Relaxed crystal structures

YZrFe6B4 (Pmmm), relaxed in r2SCAN:
{"group": "Pmmm", "cell": {"a": 3.241, "b": 4.872, "c": 8.416}, "sites": [["Y", "1a", 0, 0, 0], ["Zr", "1g", 0, 0.5, 0.5], ["Fe", "1d", 0.5, 0, 0.5], ["Fe", "1f", 0.5, 0.5, 0], ["Fe", "4v", 0.5, 0.2522, 0.2555], ["B", "2q", 0, 0, 0.3397], ["B", "2r", 0, 0.5, 0.1719]]}

CaFe3B2 (P6/mmm), relaxed in r2SCAN:
{"group": "P6/mmm", "cell": {"a": 5.337, "c": 2.875}, "sites": [["Ca", "1a", 0, 0, 0], ["B", "2c", "1/3", "2/3", 0], ["Fe", "3g", 0.5, 0, 0.5]]}

LiFe4B4 (P42/n), relaxed in r2SCAN:
{"group": "P4_2/n", "origin": 2, "cell": {"a": 6.781, "c": 3.904}, "sites": [["Li", "2a", 0.25, 0.25, 0.25], ["Fe", "8g", 0.6246, 0.1185, 0.1304], ["B", "8g", 0.5725, 0.0668, 0.6345]]}

BaFe4B4 (P42/n), relaxed in PBEsol:
{"group": "P4_2/n", "origin": 2, "cell": {"a": 7.178, "c": 3.79}, "sites": [["Ba", "2a", 0.25, 0.25, 0.25], ["Fe", "8g", 0.6347, 0.1249, 0.1366], ["B", "8g", 0.5565, 0.0841, 0.6389]]}

KFe4B4 (P42/n), relaxed in r2SCAN:
{"group": "P4_2/n", "origin": 2, "cell": {"a": 7.177, "c": 3.869}, "sites": [["K", "2a", 0.25, 0.25, 0.25], ["Fe", "8g", 0.6376, 0.1226, 0.1268], ["B", "8g", 0.5593, 0.0784, 0.632]]}

Fe8B2Sb (P422), relaxed in r2SCAN:
{"group": "P422", "cell": {"a": 5.58, "c": 4.196}, "sites": [["B", "1a", 0, 0, 0], ["B", "1b", 0, 0, 0.5], ["Sb", "1c", 0.5, 0.5, 0], ["Fe", "8p", 0.3117, 0.1253, 0.2538]]}
